Relaxed structures from a DFT study of W on Hf's site near the interface of amorphous HfO2 on amorphous InGa3Zn2O8

They can include metastable forms and reference structures, such as a clean host or a free molecule. Learned potentials proposed many of the starting structures, and made any amorphous part.

A periodic cell (Ga60Hf79In20O320WZn40, charge +1, net moment 1 μB), relaxed in HSE06:
520
Lattice="11 11 0 -11 11 0 0 0 25.96" pbc="T T T"
O -4.748 8.409 0.025
Ga 0.844 15.838 0.15
Ga 0.847 4.87 0.17
O 0.648 1.357 0.385
O 0.629 12.346 0.407
Ga 1.76 9.399 0.54
O 4.407 5.96 0.645
Ga -9.228 9.35 0.557
O -6.728 11 0.668
O 4.309 10.998 0.666
O 4.497 16.751 0.734
O 3.395 8.489 0.827
O -0.729 5.871 0.933
O 0.42 8.154 0.87
O -7.586 8.458 0.9
O -0.763 16.834 0.929
O 0.431 19.099 0.853
Zn -6.199 12.906 1.019
Zn 4.762 12.908 0.985
In -1.249 2.419 1.098
In -1.242 13.432 1.109
O 7.636 9.871 1.223
O -3.275 9.977 1.287
O 1.805 16.504 1.632
O 1.815 5.518 1.656
O -3.828 5.843 1.706
Zn -3.696 11.837 1.693
Zn 7.278 11.802 1.675
Zn 7.036 7.936 1.81
Zn -3.946 7.96 1.784
In -1.221 9.786 1.835
In 9.756 9.774 1.796
O -3.895 16.791 1.776
O -9.965 10.376 1.941
O 1.052 10.39 1.968
Ga -6.528 9.76 2.085
Ga 4.497 9.803 2.092
Ga -9.581 12.283 2.135
O 6.212 13.627 2.13
Zn 5.682 15.579 2.074
Ga 1.405 12.295 2.153
O -7.836 13.035 2.187
O 3.152 13.029 2.187
O -4.708 13.493 2.225
Ga 0.502 17.759 2.244
Ga 0.501 6.784 2.255
O -2.033 18.763 2.336
O 0.587 3.011 2.399
In 3.46 6.776 2.437
O -2.022 7.777 2.363
O 9.299 11.812 2.445
O 0.588 14.022 2.408
In 3.453 17.755 2.444
O -2.083 3.722 2.542
Ga -2.116 5.615 2.531
O -1.645 11.858 2.503
Ga -2.11 16.618 2.524
O -2.09 14.726 2.557
Zn -5.039 15.39 2.648
Zn 2.604 3.845 2.686
Zn 2.593 14.846 2.696
O 5.198 8.1 2.833
O -5.802 8.059 2.861
O -5.252 10.988 2.985
O 5.793 11.059 2.974
O 1.733 7.86 3.11
O 1.714 18.837 3.119
O 4.218 4.921 3.347
O 4.198 15.902 3.367
O -0.41 5.798 3.535
O -7.684 10.155 3.468
O 3.358 10.174 3.484
O -0.408 16.793 3.535
Zn 7.538 13.887 3.592
Ga -9.507 9.639 3.717
Ga 1.528 9.655 3.729
Zn -6.95 11.984 3.7
Zn 4.059 12.03 3.704
Zn -3.22 13.688 3.737
Ga 0.144 4.066 3.879
Ga 0.135 15.064 3.892
O -0.719 20.623 3.941
O -0.713 9.617 3.975
O -9.84 11.747 4.077
O 1.184 11.751 4.101
O -2.809 6.026 4.303
O -2.796 17.059 4.295
O 1.886 4.291 4.545
In -1.968 7.939 4.504
Ga -4.273 10.623 4.46
Ga 6.747 10.656 4.471
In -0.89 11.735 4.528
In 10.08 11.776 4.487
In -1.96 18.963 4.49
O 7.077 8.884 4.649
O 1.867 15.263 4.573
Ga -5.578 7.857 4.71
Ga 5.418 7.897 4.703
O -3.918 8.865 4.692
O -4.484 14.688 4.836
O 3.473 6.912 4.866
O 8.033 11.947 4.948
O -2.984 11.965 4.941
O 3.457 17.887 4.884
O -0.753 2.952 5.03
O -0.813 13.957 5.028
Ga 3.44 5.068 5.147
O 6.61 14.553 5.09
Ga 3.435 16.044 5.162
O -7.311 12.951 5.265
O 3.694 12.963 5.285
Ga -3.786 16.214 5.533
Ga -3.785 5.179 5.559
O 1.602 9.283 5.576
O 1.588 20.276 5.57
O -5.107 6.423 5.714
O 5.901 6.461 5.701
O -5.133 11.217 5.969
O 5.868 11.233 5.974
In -9.098 12.241 6.011
In 1.921 12.251 6.032
Ga 2.759 8.023 6.13
Zn -5.916 13.926 6.101
Ga 2.745 19.015 6.125
Zn 5.074 13.911 6.177
O -6.44 8.679 6.333
O 4.566 8.695 6.33
O -1.281 18.894 6.447
O -1.274 7.886 6.454
O -0.203 0.313 6.551
O -0.195 11.307 6.564
Zn 0.018 9.295 6.7
Zn 0.008 20.309 6.695
Ga -0.557 3.387 6.8
O 4.093 4.538 6.802
Ga -3.573 12.051 6.787
Ga 7.451 12.098 6.767
Ga -0.564 14.388 6.801
O 4.062 15.527 6.833
Ga -6.271 10.361 7.105
Ga 4.741 10.377 7.112
O -3.057 16.16 7.235
O 1.052 2.63 7.309
O -0.464 5.131 7.293
O -3.059 5.178 7.277
O 1.041 13.632 7.312
O -0.47 16.132 7.293
Zn -5.348 7.215 7.413
Zn 5.659 7.233 7.411
O -7.982 10.991 7.374
O 3.023 10.992 7.387
O -4.665 13.353 7.501
O -1.915 2.316 7.573
Ga -1.883 6.601 7.622
O -1.91 13.31 7.579
O 6.32 13.314 7.576
Ga -1.883 17.6 7.609
O 2.043 7.418 7.703
O 2.036 18.423 7.71
O -2.685 10.735 7.777
O 8.302 10.75 7.785
O -3.604 7.639 8.225
O 7.408 7.629 8.222
Ga -1.086 11.633 8.202
Ga 9.909 11.634 8.193
Zn 0.917 5.887 8.283
Zn 0.915 16.89 8.283
O -5.209 10.42 8.584
O 5.779 10.378 8.605
In -3.314 3.602 8.685
O 0.407 9.799 8.665
In -3.303 14.602 8.672
O 0.407 20.8 8.663
Ga 4.216 4.67 8.75
Ga 4.202 15.666 8.771
O -6.462 6.653 8.89
O 4.544 6.654 8.88
Ga -3.561 9.402 8.851
Ga 7.449 9.4 8.85
Ga -8.801 10.336 8.897
Ga 2.199 10.337 8.908
Zn 1.781 2.653 9.015
Zn 1.767 13.662 9.024
O -7.22 13.879 9.13
O -0.805 6.889 9.212
Zn 5.47 12.54 9.186
Zn -5.546 12.563 9.153
O 3.762 13.875 9.152
O -0.806 17.886 9.207
Ga 2.847 7.384 9.443
Ga 2.846 18.388 9.446
O -4.981 15.636 9.539
O 2.372 5.46 9.589
O -7.54 9.177 9.573
O 3.453 9.17 9.581
O 6.007 15.635 9.555
O 2.363 16.46 9.598
Ga -0.28 8.686 10.018
O -9.049 11.776 9.965
O 1.942 11.78 9.967
O -1.107 11.982 10.029
O 9.902 11.984 10.024
Ga -0.277 19.683 10.014
O -2.058 9.315 10.121
O 8.947 9.31 10.122
O -3.836 13.055 10.067
O 7.174 13.056 10.099
In -4.685 6.635 10.193
In 6.318 6.633 10.196
O -2.136 4.157 10.447
O -2.143 15.16 10.437
O -4.585 8.835 10.468
O 6.425 8.82 10.475
O 1.336 7.823 10.599
O 1.338 18.826 10.602
Ga -1.448 5.865 10.683
Ga -6.14 9.892 10.677
Ga 4.867 9.879 10.67
O -6.181 11.711 10.747
Ga -1.449 16.863 10.679
O 1.136 3.145 10.757
O 4.814 11.698 10.761
O 1.112 14.149 10.761
Ga -2.706 11.944 11.005
Ga 8.311 11.938 11.01
Zn -10.519 11.441 11.126
Zn 0.475 11.452 11.134
O -2.86 6.856 11.164
In -7.691 12.996 11.205
In 3.309 12.995 11.204
O -2.858 17.852 11.169
Ga 1.849 4.807 11.4
Ga 1.836 15.804 11.408
Zn -3.758 14.484 11.561
Zn 7.254 14.476 11.576
O 3.54 4.016 11.688
O -0.023 5.318 11.688
Ga -3.057 8.813 11.671
Ga 7.95 8.805 11.675
O 3.527 15.016 11.697
O -0.035 16.322 11.701
O 0.092 9.599 11.848
O 0.092 20.595 11.85
O -5.911 6.666 11.874
O 5.092 6.66 11.876
In -0.705 3.144 12.038
In -0.717 14.148 12.052
O -3.318 10.694 12.199
O 7.692 10.686 12.199
O -6.472 9.378 12.387
O 4.53 9.371 12.385
Ga 4.728 5.047 12.541
Ga 1.139 8.032 12.49
O -2.635 13.108 12.488
O 8.38 13.098 12.499
Ga 4.723 16.051 12.533
Ga 1.136 19.031 12.497
O 0.007 1.289 12.814
O 2.112 6.316 12.818
O -0.006 12.292 12.822
O 2.104 17.318 12.826
O -8.167 11.955 12.931
O 2.819 11.952 12.924
O -4.771 15.108 12.99
O 6.22 15.105 12.981
Zn -5.305 8.055 13.189
Zn 5.699 8.054 13.189
O 1.283 3.717 13.339
O 1.275 14.718 13.344
O -0.403 7.403 13.402
O -3.399 8.249 13.357
O 7.604 8.245 13.364
O -0.403 18.406 13.42
Zn -0.602 10.416 13.467
Zn 10.399 10.416 13.466
Zn -7.545 10.219 13.63
Zn 3.456 10.223 13.621
O -1.286 4.199 13.811
O -1.291 15.197 13.833
Hf 0.258 5.52 13.87
Hf 0.253 16.519 13.883
Hf 1.574 1.939 14.106
O 2.112 8.614 14.053
Hf -3.581 11.8 14.092
Hf 7.424 11.797 14.086
Hf 1.572 12.939 14.109
O 2.112 19.614 14.058
O 4.304 5.237 14.385
O 4.301 16.24 14.378
Zn -2.077 7.465 14.519
Zn -2.073 18.473 14.532
Hf 3.186 6.924 14.709
O -2.065 10.686 14.721
O 8.936 10.681 14.722
O -5.262 13.027 14.732
O 5.739 13.017 14.721
Hf 3.181 17.923 14.714
O -6.077 7.937 14.969
O 4.931 7.93 14.971
O -10.46 10.79 15.064
O 0.544 10.797 15.062
Hf -5.255 15.016 15.065
Hf 5.737 15.009 15.05
O -4.869 10.617 15.275
O 6.138 10.609 15.273
O -2.522 13.13 15.34
O 8.482 13.129 15.332
O 1.666 5.681 15.365
O 1.663 16.681 15.376
O -7.695 10.576 15.53
O 3.306 10.574 15.524
O -7.963 13.438 15.509
O 3.038 13.433 15.505
O -3.671 5.047 15.595
O -0.917 5.944 15.614
O -3.665 16.046 15.627
O -0.916 16.939 15.633
O 0.411 2.191 15.762
Hf -1.862 4.085 15.807
O 0.409 13.199 15.764
Hf -1.855 15.08 15.832
O -3.04 7.896 16.147
Hf -1.049 11.849 16.105
Hf 9.948 11.846 16.102
Hf -6.397 11.98 16.118
Hf 4.615 11.971 16.117
Hf -9.421 9.453 16.16
Hf 1.583 9.455 16.153
O -3.028 18.889 16.165
Hf 6.176 8.849 16.428
Hf -4.834 8.852 16.429
O 2.717 7.676 16.599
O 2.714 18.679 16.606
O 0.005 8.106 16.71
O 0.002 19.106 16.728
O 5.418 14.949 17.041
O -0.038 4.117 17.06
Hf 0.683 6.198 17.076
O -5.584 14.957 17.061
O -0.04 15.109 17.082
Hf 0.679 17.194 17.091
Hf 1.828 2.984 17.156
Hf 1.835 13.984 17.158
O -0.894 10.38 17.493
O 10.101 10.382 17.503
O -5.511 7.177 17.555
O 5.498 7.176 17.565
O -5.063 12.201 17.625
O 5.958 12.202 17.615
O -2.55 4.276 17.721
Hf -1.865 8.49 17.734
Hf -4.152 5.609 17.81
O -2.548 15.271 17.755
Hf -4.147 16.603 17.833
Hf -1.862 19.487 17.758
O -1.466 1.843 17.874
O -6.057 9.698 17.931
O -3.515 9.684 17.901
O 4.942 9.705 17.904
O 7.487 9.678 17.91
O -8.84 10.093 17.896
O 2.159 10.075 17.9
O -1.461 12.833 17.884
O -7.508 12.875 17.898
O 3.51 12.868 17.888
O 2.177 4.824 18.015
O 2.177 15.826 18.017
Hf -7.314 8.07 18.442
Hf 3.697 8.072 18.433
O 1.044 1.77 18.564
O 1.072 12.764 18.559
O -2.754 6.843 18.678
O -2.76 17.838 18.71
Hf -5.733 13.826 18.817
Hf 5.283 13.828 18.805
Hf -0.94 3.656 18.903
O -0.235 5.765 18.918
Hf -0.937 14.645 18.928
O -0.246 16.758 18.933
O 1.672 7.507 18.992
O 1.66 18.509 19.001
Hf -4.605 10.922 19.211
Hf 6.416 10.932 19.211
Hf -0.932 11.409 19.249
Hf 10.089 11.436 19.24
Hf -8.333 11.495 19.321
Hf 2.687 11.489 19.308
O 6.092 15.746 19.435
O -0.86 8.436 19.539
O -4.876 15.725 19.476
O -0.87 19.422 19.568
O 3.845 6.429 19.668
O 3.835 17.433 19.669
O -4.098 13.085 19.811
O 6.919 13.089 19.805
Hf 1.786 5.622 19.921
Hf 1.778 16.617 19.925
O -6.385 11.933 19.998
O 4.638 11.923 19.987
O -7.743 9.408 20.101
O 3.284 9.404 20.088
O -2.65 10.797 20.106
O 8.378 10.808 20.105
O -10.22 10.777 20.17
O 0.779 10.784 20.175
O 0.736 3.904 20.329
O -2.135 4.532 20.275
O 0.751 14.882 20.325
O -2.105 15.522 20.348
Hf -1.541 6.513 20.44
O -1.102 13.062 20.445
O 4.199 14.43 20.441
O -1.127 2.087 20.454
Hf 0.97 8.773 20.493
O -6.804 14.447 20.458
Hf -1.544 17.512 20.471
Hf 0.964 19.768 20.521
O 6.155 9.749 20.916
O -4.875 9.751 20.931
O -8.648 12.608 21.137
O 2.389 12.569 21.133
Hf 4.732 5.338 21.198
Hf 4.729 16.319 21.182
O 0.411 6.808 21.274
O -2.956 7.69 21.316
Hf -3.466 14.302 21.274
Hf 7.593 14.279 21.274
O 0.401 17.782 21.286
O -2.937 18.697 21.361
Hf 0.553 2.3 21.536
Hf 0.588 13.257 21.509
O 2.659 5.621 21.761
Hf -2.92 9.634 21.794
Hf 8.123 9.646 21.787
O 2.655 16.598 21.751
Hf -6.638 9.051 21.874
Hf 4.389 9.051 21.864
O -0.758 9.471 21.923
O -0.71 20.483 21.943
O -4.376 4.916 21.989
O -5.724 7.184 22.013
O 5.292 7.196 22.008
Hf -6.809 13.005 22.008
Hf 4.223 12.997 22.001
O -4.384 15.945 22.036
O 2.275 8.47 22.139
O 2.27 19.44 22.159
O -1.873 5.736 22.485
O -6.777 10.97 22.54
O 4.263 10.95 22.547
O -4.808 13.177 22.524
O 6.231 13.153 22.513
O -1.892 16.783 22.605
O -2.308 2.828 22.922
Hf -3.781 6.688 22.94
O -2.336 13.796 22.893
O -6.784 14.992 22.924
O 4.23 14.962 22.899
Hf -3.795 17.728 22.999
O 0.467 3.485 23.132
Hf 1.621 6.811 23.059
O 0.496 14.437 23.113
Hf 1.616 17.766 23.078
O 0.439 0.954 23.246
O 0.411 11.929 23.226
O 7.118 8.791 23.447
O -3.85 8.721 23.472
O -2.365 10.761 23.474
O 8.694 10.763 23.487
Hf -0.377 10.159 23.718
Hf -1.342 4.376 23.849
Hf -1.315 15.298 23.805
Hf -0.293 21.151 23.752
O 0.34 8.235 23.981
O -6.741 8.932 24.024
O 4.24 8.896 24.039
O -7.836 12.72 24.04
O 3.175 12.697 24.019
O 0.32 19.193 23.982
O 3.125 6.49 24.423
Hf -3.909 13.241 24.409
Hf 7.093 13.233 24.407
O 3.081 17.356 24.416
O 0.312 5.816 24.501
O -5.226 5.973 24.467
O 5.721 6.039 24.5
O 0.268 16.782 24.503
Hf 3.929 10.845 24.569
Hf -7.088 10.865 24.576
Hf 1.27 2.206 24.669
O -2.555 6.647 24.738
O -4.928 11.346 24.716
O 6.085 11.322 24.697
Hf 1.279 13.138 24.67
Hf 4.146 4.511 24.786
Hf 4.121 15.487 24.771
O -2.702 17.846 24.877
O -2.976 3.961 25.028
O -9.101 10.282 24.955
O 1.91 10.359 24.965
O -2.998 15.027 24.959
Hf -3.525 9.945 25.125
Hf 7.528 9.979 25.069
O 2.327 3.876 25.449
Hf -0.826 7.373 25.381
Hf -6.387 7.458 25.356
W 4.572 7.463 25.408
O 5.412 14.023 25.4
O -5.582 14.063 25.439
Hf -0.855 18.349 25.387
O -0.337 3.511 25.534
O -1.431 9.421 25.467
O -0.346 14.478 25.509
O 2.31 14.809 25.45
O -1.372 20.464 25.499
Zn -3.797 5.507 25.798
O 6.082 8.332 25.923
O 8.206 12.304 25.885
O -2.774 12.378 25.885
Zn -3.832 16.486 25.857
